Relaxed crystal structures

SnTe (P63/mmc), relaxed in r2SCAN+rVV10:
{"group": "P6_3/mmc", "cell": {"a": 4.345, "c": 7.88}, "sites": [["Sn", "2a", 0, 0, 0], ["Te", "2c", "1/3", "2/3", 0.25]]}

SnTe (P63/mmc), relaxed in r2SCAN+rVV10:
{"group": "P6_3/mmc", "cell": {"a": 4.294, "c": 7.988}, "sites": [["Te", "2a", 0, 0, 0], ["Sn", "2c", "1/3", "2/3", 0.25]]}

SnTe (P63/mmc), relaxed in r2SCAN+rVV10:
{"group": "P6_3/mmc", "cell": {"a": 4.418, "c": 15.192}, "sites": [["Sn", "4f", "1/3", "2/3", 0.1228], ["Te", "2a", 0, 0, 0], ["Te", "2d", "1/3", "2/3", 0.75]]}

PbTe (P63/mmc), relaxed in r2SCAN+rVV10:
{"group": "P6_3/mmc", "cell": {"a": 4.541, "c": 15.432}, "sites": [["Pb", "4f", "1/3", "2/3", 0.1232], ["Te", "2a", 0, 0, 0], ["Te", "2d", "1/3", "2/3", 0.75]]}

InTe (P-3m1), relaxed in r2SCAN+rVV10:
{"group": "P-3m1", "cell": {"a": 4.333, "c": 8.787}, "sites": [["In", "2c", 0, 0, 0.158], ["Te", "2d", "1/3", "2/3", 0.3134]]}

TlTe (P-3m1), relaxed in r2SCAN+rVV10:
{"group": "P-3m1", "cell": {"a": 4.504, "c": 8.346}, "sites": [["Tl", "2c", 0, 0, 0.1715], ["Te", "2d", "1/3", "2/3", 0.3333]]}

PbTe (R-3m), relaxed in r2SCAN:
{"group": "R-3m", "cell": {"a": 4.408, "c": 28.022}, "sites": [["Pb", "6c", 0, 0, 0.3816], ["Te", "6c", 0, 0, 0.1057]]}

SnTe (R-3m), relaxed in r2SCAN:
{"group": "R-3m", "cell": {"a": 4.313, "c": 26.606}, "sites": [["Sn", "6c", 0, 0, 0.3745], ["Te", "6c", 0, 0, 0.1001]]}

PoTe (P-3m1), relaxed in r2SCAN:
{"group": "P-3m1", "cell": {"a": 4.375, "c": 12.953}, "sites": [["Po", "1a", 0, 0, 0], ["Te", "2d", "1/3", "2/3", 0.1443], ["Po", "2d", "2/3", "1/3", 0.3536], ["Te", "1b", 0, 0, 0.5]]}

PbTe (P-6m2), relaxed in r2SCAN+rVV10:
{"group": "P-6m2", "cell": {"a": 4.502, "c": 11.777}, "sites": [["Te", "1a", 0, 0, 0], ["Pb", "2h", "1/3", "2/3", 0.1667], ["Te", "2i", "2/3", "1/3", 0.3297], ["Pb", "1b", 0, 0, 0.5]]}
